Relaxed structures: P42/m La2Pd2O5(110) on Fd-3m MgAl2O4(111)

1 cell of La2Pd2O5(110) on 2 of MgAl2O4(111), with [001] along [1-10]; the film is strained by +4.5% and +1.6% in the plane and −2.6% along its normal. The learned potential PET-MAD placed the film on the substrate, for up to three pairs of terminations. DFT then relaxed up to 6 Å on each side of the interface, with the rest of the substrate held and the rest of the film rigid, and the same atoms of each slab alone.

The interface (32 Al, 20 La, 16 Mg, 114 O and 20 Pd atoms), relaxed in r2SCAN+rVV10:
202
Lattice="-2.8502 4.9368 0 -8.5507 -4.9368 0 0 0 56" pbc="T T F"
Al -5.713 3.282 7.52
Mg -5.799 -3.348 7.899
Mg -2.748 1.707 7.973
O -4.177 -2.411 8.32
O -2.879 -0.136 8.302
O -4.407 2.514 8.308
O -9.865 -2.407 8.645
O -7.181 -2.414 8.6
O -8.531 -0.075 8.603
O -5.688 0.008 8.636
O -2.866 4.926 8.629
Al -8.509 -3.26 9.5
Al -9.927 -0.804 9.5
Al -7.168 -0.848 9.47
Al -4.369 -0.79 9.607
Al -1.313 -0.759 9.633
Al -5.72 1.55 9.609
O -2.849 -1.643 10.395
O -8.523 -1.63 10.578
O -7.317 -4.224 10.727
O -5.647 -1.461 10.74
O -1.308 0.702 10.734
O -6.938 0.78 10.742
O -4.382 0.762 10.679
O -2.896 3.453 10.735
Mg -5.743 -3.316 11.308
Mg -2.808 1.669 11.358
Al -8.542 -4.932 11.91
Al -5.72 -0.011 11.931
Mg -2.849 -1.645 12.423
Mg -8.552 -1.647 12.471
O -8.551 -3.468 13.152
O -10.129 -0.734 13.152
O -6.972 -0.734 13.152
O -4.429 -0.734 13.152
O -1.272 -0.734 13.152
O -5.7 1.469 13.152
O -5.7 -3.291 13.277
O -2.85 1.646 13.277
Al -7.126 -4.114 14.253
Al -5.7 -1.646 14.253
Al -7.126 0.823 14.253
Al -4.275 0.823 14.253
Al -1.425 0.823 14.253
Al -2.85 3.291 14.253
O -5.7 0 15.229
O 0 0 15.229
O -6.972 -2.557 15.354
O -4.429 -2.557 15.354
O -8.551 0.177 15.354
O -2.85 0.177 15.354
O -4.122 2.38 15.354
O -1.578 2.38 15.354
Mg -8.551 -1.646 15.999
Mg -2.85 -1.646 15.999
Al -5.7 -3.291 16.581
Al -2.85 1.646 16.581
Mg -5.7 0 17.162
Mg 0 0 17.162
O -6.972 -4.026 17.807
O -5.701 -1.823 17.807
O -7.279 0.911 17.807
O -4.122 0.911 17.807
O -1.578 0.911 17.807
O -2.85 3.114 17.807
O -8.551 -1.646 17.932
O -2.85 -1.646 17.932
Al -7.126 -2.468 18.908
Al -4.275 -2.468 18.908
Al -8.551 0 18.908
Al -2.85 0 18.908
Al -4.275 2.468 18.908
Al -1.425 2.468 18.908
O -5.7 -3.291 19.884
O -2.85 1.646 19.884
O -8.551 -3.114 20.009
O -9.823 -0.911 20.009
O -7.279 -0.911 20.009
O -4.122 -0.911 20.009
O -1.578 -0.911 20.009
O -5.7 1.822 20.009
Mg -5.707 -0.004 20.647
Mg -8.543 -4.932 20.718
Al -8.564 -1.653 21.244
Al -2.823 -1.629 21.26
Mg -2.841 1.652 21.704
Mg -5.705 -3.293 21.815
O -7.304 -2.385 22.433
O -8.569 -0.195 22.432
O -4.095 -2.362 22.466
O -9.886 -2.415 22.557
O -2.833 -0.104 22.562
O -5.679 0.013 22.577
O -4.358 2.538 22.561
O -0.048 -0.026 22.675
Al -7.142 -0.831 23.509
Al -4.257 -0.844 23.591
Al -5.711 1.675 23.59
Al -8.513 -3.323 23.661
Al -9.985 -0.772 23.66
Al -1.365 -0.787 23.826
Mg -2.875 1.632 24.225
O -7.185 -4.148 24.573
O -8.52 -1.627 24.553
O -2.838 -1.637 24.609
O -5.734 -1.455 24.611
O -6.98 0.702 24.609
O -4.445 0.728 24.684
O -1.295 0.821 24.815
O -2.787 3.406 24.814
Mg -5.683 -3.279 25.135
Al -5.684 0.014 25.77
La -9.43 -2.144 26.68
O -4.679 -0.974 26.981
O -6.042 1.382 26.978
Pd -5.13 -2.953 27.466
La -2.052 -1.176 27.475
O -7.089 -2.432 27.686
O -8.511 0.028 27.683
O -1.161 0.966 28.23
O -2.602 3.46 28.23
Pd -4.851 0.502 28.314
Pd -7.275 -0.897 29.003
La -7.517 -4.333 29.173
O -3.53 -0.427 29.501
O -4.998 2.113 29.497
Pd -4.119 -2.364 29.911
La -2.463 1.876 30.089
O -6.086 -1.911 30.353
O -7.563 0.643 30.351
O -8.729 -3.42 31.225
O -10.186 -0.903 31.218
La -5.325 0.234 31.377
Pd -0.695 -0.394 31.75
O -2.666 0.141 32.133
O -4.064 2.553 32.126
La -6.113 -3.504 32.367
Pd -9.063 -1.927 32.627
O -5.266 -1.389 33.069
O -6.704 1.096 33.069
Pd -2.9 1.628 33.507
La -3.01 -1.73 33.771
O -7.904 -2.853 34.012
O -9.302 -0.44 34.002
Pd -8.424 -4.842 34.386
La -6.657 -0.542 34.803
O -1.814 0.555 34.887
O -3.278 3.116 34.883
La -9.586 -2.223 35.936
O -4.409 -0.948 35.858
O -5.881 1.612 35.852
Pd -4.97 -2.862 36.351
O -6.941 -2.327 36.734
O -8.339 0.085 36.727
La -1.837 -1.036 36.968
Pd -4.788 0.541 37.228
O -0.99 1.08 37.67
O -2.429 3.565 37.669
Pd -7.175 -0.84 38.108
La -7.285 -4.199 38.372
O -3.629 -0.385 38.613
O -5.026 2.028 38.602
Pd -4.149 -2.374 38.986
La -2.382 1.927 39.404
O -6.089 -1.914 39.488
O -7.553 0.647 39.484
O -8.684 -3.417 40.459
O -10.156 -0.856 40.453
La -5.31 0.246 40.537
Pd -0.695 -0.394 40.952
O -2.666 0.141 41.335
O -4.064 2.553 41.328
La -6.113 -3.504 41.569
Pd -9.063 -1.927 41.829
O -5.266 -1.389 42.271
O -6.704 1.096 42.27
Pd -2.9 1.628 42.709
La -3.01 -1.73 42.973
O -7.904 -2.853 43.214
O -9.302 -0.44 43.203
Pd -8.424 -4.842 43.587
La -6.64 -0.525 43.974
O -1.784 0.603 44.111
O -3.234 3.117 44.108
O -4.345 -0.894 45.013
O -5.817 1.641 45.01
La -9.546 -2.203 45.191
Pd -4.915 -2.818 45.443
O -6.891 -2.301 45.84
O -8.305 0.147 45.84
La -1.769 -1 46.113
Pd -4.718 0.586 46.382
O -1.006 1.113 47.09
O -2.405 3.54 47.096
Pd -7.087 -0.781 47.219
La -6.917 -3.975 47.574
O -3.53 -0.393 47.745
O -4.974 2.106 47.741
Pd -4.152 -2.376 48.111
La -2.784 1.705 48.379
O -6.076 -1.944 48.489
O -7.588 0.677 48.489

The strained slab of P42/m La2Pd2O5(110) alone (20 La, 50 O and 20 Pd atoms), relaxed in r2SCAN+rVV10:
90
Lattice="-2.8502 4.9368 0 -8.5507 -4.9368 0 0 0 35.84" pbc="T T F"
O -4.354 -0.965 7.088
O -5.88 1.676 7.087
La -9.21 -2.01 7.214
Pd -4.977 -2.854 7.455
O -8.441 0.092 7.849
O -7.007 -2.391 7.851
La -2.198 -1.251 8.027
Pd -4.865 0.502 8.363
O -1.008 1.106 8.512
O -2.411 3.534 8.511
Pd -7.234 -0.865 9.194
La -7.332 -4.218 9.466
O -3.651 -0.422 9.755
O -5.06 2.016 9.754
Pd -4.201 -2.404 10.123
La -2.417 1.91 10.384
O -6.146 -1.935 10.578
O -7.62 0.614 10.577
O -8.71 -3.403 11.48
O -10.168 -0.885 11.473
La -5.335 0.235 11.592
Pd -0.676 -0.377 12.001
O -2.648 0.159 12.385
O -4.046 2.571 12.377
La -6.095 -3.487 12.618
Pd -9.045 -1.909 12.879
O -5.247 -1.371 13.321
O -6.686 1.114 13.32
Pd -2.881 1.646 13.758
La -2.991 -1.713 14.022
O -7.886 -2.836 14.263
O -9.283 -0.423 14.253
Pd -8.406 -4.825 14.637
La -6.639 -0.524 15.055
O -1.796 0.572 15.138
O -3.259 3.133 15.134
O -4.39 -0.931 16.109
O -5.862 1.629 16.103
La -9.567 -2.205 16.188
Pd -4.952 -2.845 16.602
O -6.923 -2.31 16.985
O -8.321 0.103 16.978
La -1.819 -1.018 17.219
Pd -4.77 0.559 17.48
O -0.972 1.097 17.922
O -2.411 3.582 17.921
Pd -7.157 -0.823 18.359
La -7.267 -4.181 18.623
O -3.611 -0.367 18.864
O -5.008 2.045 18.854
Pd -4.131 -2.356 19.238
O -6.071 -1.896 19.739
O -7.535 0.665 19.735
La -2.364 1.944 19.656
O -8.666 -3.399 20.71
O -10.138 -0.839 20.704
La -5.292 0.263 20.788
Pd -0.676 -0.377 21.203
O -2.648 0.159 21.587
O -4.046 2.571 21.579
La -6.095 -3.487 21.82
Pd -9.045 -1.909 22.081
O -5.247 -1.371 22.523
O -6.686 1.114 22.522
Pd -2.881 1.646 22.96
La -2.991 -1.713 23.224
O -7.886 -2.836 23.465
O -9.283 -0.423 23.455
Pd -8.406 -4.825 23.839
La -6.622 -0.508 24.225
O -1.765 0.62 24.362
O -3.216 3.135 24.359
O -4.326 -0.877 25.265
O -5.798 1.658 25.262
La -9.527 -2.186 25.442
Pd -4.896 -2.801 25.694
O -6.873 -2.284 26.091
O -8.286 0.165 26.092
La -1.751 -0.982 26.364
Pd -4.699 0.604 26.633
O -0.988 1.131 27.341
O -2.386 3.557 27.347
Pd -7.069 -0.764 27.471
La -6.899 -3.958 27.825
O -3.512 -0.375 27.996
O -4.956 2.124 27.992
Pd -4.134 -2.358 28.362
La -2.766 1.723 28.63
O -6.058 -1.926 28.74
O -7.57 0.695 28.741

The interface (32 Al, 20 La, 16 Mg, 114 O and 20 Pd atoms), relaxed in r2SCAN+rVV10:
202
Lattice="-2.8502 4.9368 0 -8.5507 -4.9368 0 0 0 56" pbc="T T F"
Al -5.713 3.282 7.075
Mg -5.799 -3.348 7.454
Mg -2.748 1.707 7.529
O -4.177 -2.411 7.876
O -2.879 -0.136 7.857
O -4.407 2.514 7.863
O -9.865 -2.407 8.2
O -7.181 -2.414 8.155
O -8.531 -0.075 8.158
O -5.688 0.008 8.191
O -2.866 4.926 8.184
Al -7.168 -0.848 9.025
Al -8.509 -3.26 9.055
Al -9.927 -0.804 9.055
Al -4.369 -0.79 9.162
Al -1.313 -0.759 9.188
Al -5.72 1.55 9.164
O -2.849 -1.643 9.95
O -8.523 -1.63 10.133
O -4.382 0.762 10.234
O -7.317 -4.224 10.282
O -5.647 -1.461 10.295
O -1.308 0.702 10.289
O -6.938 0.78 10.297
O -2.896 3.453 10.29
Mg -5.743 -3.316 10.864
Mg -2.808 1.669 10.913
Al -8.542 -4.932 11.465
Al -5.72 -0.011 11.486
Mg -8.552 -1.647 12.026
Mg -2.849 -1.645 11.978
O -8.551 -3.468 12.707
O -10.129 -0.734 12.707
O -6.972 -0.734 12.707
O -4.429 -0.734 12.707
O -1.272 -0.734 12.707
O -5.7 1.469 12.707
O -5.7 -3.291 12.832
O -2.85 1.646 12.832
Al -7.126 -4.114 13.808
Al -5.7 -1.646 13.808
Al -7.126 0.823 13.808
Al -4.275 0.823 13.808
Al -1.425 0.823 13.808
Al -2.85 3.291 13.808
O -5.7 0 14.784
O 0 0 14.784
O -6.972 -2.557 14.909
O -4.429 -2.557 14.909
O -8.551 0.177 14.909
O -2.85 0.177 14.909
O -4.122 2.38 14.909
O -1.578 2.38 14.909
Mg -8.551 -1.646 15.554
Mg -2.85 -1.646 15.554
Al -5.7 -3.291 16.136
Al -2.85 1.646 16.136
Mg -5.7 0 16.717
Mg 0 0 16.717
O -6.972 -4.026 17.362
O -5.701 -1.823 17.362
O -7.279 0.911 17.362
O -4.122 0.911 17.362
O -1.578 0.911 17.362
O -2.85 3.114 17.362
O -8.551 -1.646 17.487
O -2.85 -1.646 17.487
Al -7.126 -2.468 18.463
Al -4.275 -2.468 18.463
Al -8.551 0 18.463
Al -2.85 0 18.463
Al -4.275 2.468 18.463
Al -1.425 2.468 18.463
O -5.7 -3.291 19.439
O -2.85 1.646 19.439
O -8.551 -3.114 19.564
O -9.823 -0.911 19.564
O -7.279 -0.911 19.564
O -4.122 -0.911 19.564
O -1.578 -0.911 19.564
O -5.7 1.822 19.564
Mg -5.707 -0.004 20.201
Mg -8.529 -4.924 20.308
Al -8.585 -1.667 20.801
Al -5.683 3.299 20.784
Mg -2.829 1.658 21.276
Mg -5.71 -3.296 21.383
O -6.938 2.576 21.948
O -7.313 -2.401 21.969
O -8.584 -0.197 21.97
O -9.886 -2.421 22.133
O -2.824 -0.099 22.123
O -5.623 0.047 22.133
O -4.352 2.539 22.118
O -11.384 0.006 22.282
Al -7.185 -0.857 23.021
Al -4.264 -0.882 23.11
Al -5.747 1.681 23.114
Al -8.482 -3.28 23.287
Al -9.928 -0.779 23.281
Al -4.252 4.121 23.291
Mg -2.867 1.621 23.895
O -5.747 -1.525 24.035
O -8.505 -1.623 24.109
O -7.038 0.719 24.054
O -5.74 3.263 24.101
O -9.988 0.808 24.321
O -2.841 3.433 24.341
O -4.463 0.7 24.432
O -1.284 0.744 24.352
Mg -5.543 -3.195 25.072
Al -5.876 -0.12 25.181
La -11.381 -0.028 26.237
O -5.335 -1.393 26.503
O -6.624 0.922 26.544
Pd -7.275 -0.966 27.052
O -7.74 -2.899 27.354
O -9.182 -0.385 27.359
La -4.01 0.931 27.462
Pd -6.937 2.53 27.796
O -1.776 0.587 27.981
O -3.189 3.032 27.977
Pd -9.341 1.144 28.668
La -9.532 -2.26 28.869
O -4.252 -0.88 29.102
O -5.697 1.637 29.113
Pd -6.237 -0.351 29.512
La -4.477 3.948 29.797
O -6.795 -2.258 30.01
O -8.165 0.122 30.012
O -0.839 1.152 30.898
O -2.228 3.564 30.905
La -7.393 2.275 31.025
Pd -2.753 1.653 31.417
O -3.272 -0.337 31.793
O -4.725 2.188 31.8
La -8.172 -1.457 32.034
Pd -11.122 0.12 32.294
O -5.913 -1.794 32.736
O -7.324 0.658 32.736
Pd -4.959 3.675 33.174
La -5.068 0.317 33.438
O -8.51 -3.33 33.669
O -9.963 -0.806 33.679
Pd -1.932 2.141 34.053
La -8.716 1.505 34.47
O -2.486 0.226 34.55
O -3.873 2.601 34.554
O -5.089 -1.278 35.519
O -6.468 1.099 35.525
La -3.094 4.761 35.603
Pd -7.029 -0.816 36.018
O -7.548 -2.805 36.394
O -9 -0.281 36.401
La -3.896 1.011 36.635
Pd -6.847 2.588 36.895
O -1.638 0.675 37.337
O -3.049 3.126 37.337
Pd -9.234 1.207 37.775
La -9.344 -2.152 38.039
O -4.235 -0.862 38.27
O -5.688 1.662 38.28
Pd -6.208 -0.327 38.653
La -4.441 3.973 39.071
O -6.762 -2.243 39.151
O -8.148 0.133 39.155
O -0.814 1.19 40.12
O -2.192 3.567 40.126
La -7.369 2.292 40.204
Pd -2.753 1.653 40.619
O -3.272 -0.337 40.995
O -4.725 2.188 41.002
La -8.172 -1.457 41.236
Pd -11.122 0.12 41.496
O -5.913 -1.794 41.937
O -7.324 0.658 41.938
Pd -4.959 3.675 42.376
La -5.068 0.317 42.64
O -8.51 -3.33 42.87
O -9.963 -0.806 42.881
Pd -1.932 2.141 43.254
La -8.735 1.501 43.631
O -2.488 0.232 43.751
O -3.861 2.61 43.758
O -5.042 -1.266 44.673
O -6.425 1.149 44.676
La -3.115 4.75 44.883
Pd -6.956 -0.76 45.165
O -7.48 -2.732 45.532
O -8.924 -0.226 45.534
La -3.684 1.135 45.934
Pd -6.811 2.615 46.018
O -1.49 0.849 46.52
O -2.833 3.176 46.525
Pd -9.212 1.232 46.902
La -9.232 -2.074 47.138
O -4.316 -0.89 47.46
O -5.749 1.597 47.463
Pd -6.257 -0.351 47.856
O -6.723 -2.284 48.341
O -8.165 0.206 48.342
La -7.375 2.292 48.937

The strained slab of P42/m La2Pd2O5(110) alone (20 La, 50 O and 20 Pd atoms), relaxed in r2SCAN+rVV10:
90
Lattice="-2.8502 4.9368 0 -8.5507 -4.9368 0 0 0 38.4" pbc="T T F"
La -8.756 1.485 7.597
O -5.103 -1.36 8.19
O -6.542 1.135 8.192
Pd -6.992 -0.787 8.717
O -7.502 -2.736 9.085
O -8.934 -0.253 9.088
La -4.033 0.92 9.394
Pd -6.884 2.567 9.623
O -1.872 0.615 9.988
O -3.213 2.941 9.989
Pd -9.267 1.193 10.523
La -9.573 -2.282 10.608
O -4.307 -0.907 10.99
O -5.753 1.602 10.991
Pd -6.278 -0.372 11.357
La -4.426 3.982 11.665
O -6.8 -2.273 11.864
O -8.185 0.13 11.866
O -0.823 1.189 12.757
O -2.191 3.564 12.765
La -7.356 2.299 12.912
Pd -2.754 1.656 13.277
O -3.273 -0.334 13.653
O -4.725 2.191 13.66
La -8.172 -1.454 13.894
Pd -11.123 0.123 14.154
O -5.913 -1.791 14.595
O -7.325 0.661 14.596
Pd -4.959 3.678 15.034
La -5.069 0.319 15.298
O -8.511 -3.328 15.528
O -9.964 -0.803 15.539
Pd -1.933 2.144 15.912
La -8.717 1.508 16.33
O -2.487 0.229 16.41
O -3.873 2.604 16.414
O -5.09 -1.275 17.379
O -6.468 1.101 17.385
La -3.094 4.764 17.463
Pd -7.029 -0.813 17.878
O -7.548 -2.802 18.254
O -9.001 -0.278 18.261
La -3.897 1.014 18.494
Pd -6.847 2.591 18.755
O -1.638 0.678 19.196
O -3.049 3.129 19.197
Pd -9.235 1.209 19.634
La -9.344 -2.149 19.899
O -4.236 -0.859 20.129
O -5.688 1.665 20.14
Pd -6.208 -0.324 20.513
La -4.441 3.976 20.931
O -6.762 -2.24 21.011
O -8.149 0.136 21.015
O -0.814 1.193 21.98
O -2.193 3.57 21.986
La -7.37 2.295 22.064
Pd -2.754 1.656 22.479
O -3.273 -0.334 22.855
O -4.725 2.191 22.862
La -8.172 -1.454 23.096
Pd -11.123 0.123 23.356
O -5.913 -1.791 23.797
O -7.325 0.661 23.798
Pd -4.959 3.678 24.235
La -5.069 0.319 24.5
O -8.511 -3.328 24.73
O -9.964 -0.803 24.741
Pd -1.933 2.144 25.114
La -8.736 1.503 25.491
O -2.488 0.235 25.611
O -3.861 2.612 25.617
O -5.043 -1.264 26.532
O -6.426 1.152 26.536
La -3.116 4.753 26.743
Pd -6.956 -0.757 27.025
O -7.48 -2.729 27.392
O -8.925 -0.223 27.394
La -3.685 1.138 27.793
Pd -6.812 2.618 27.878
O -1.491 0.852 28.379
O -2.833 3.179 28.385
Pd -9.212 1.234 28.762
La -9.232 -2.071 28.998
O -4.317 -0.887 29.319
O -5.749 1.599 29.323
Pd -6.257 -0.348 29.715
O -6.723 -2.281 30.201
O -8.166 0.209 30.202
La -7.375 2.295 30.797
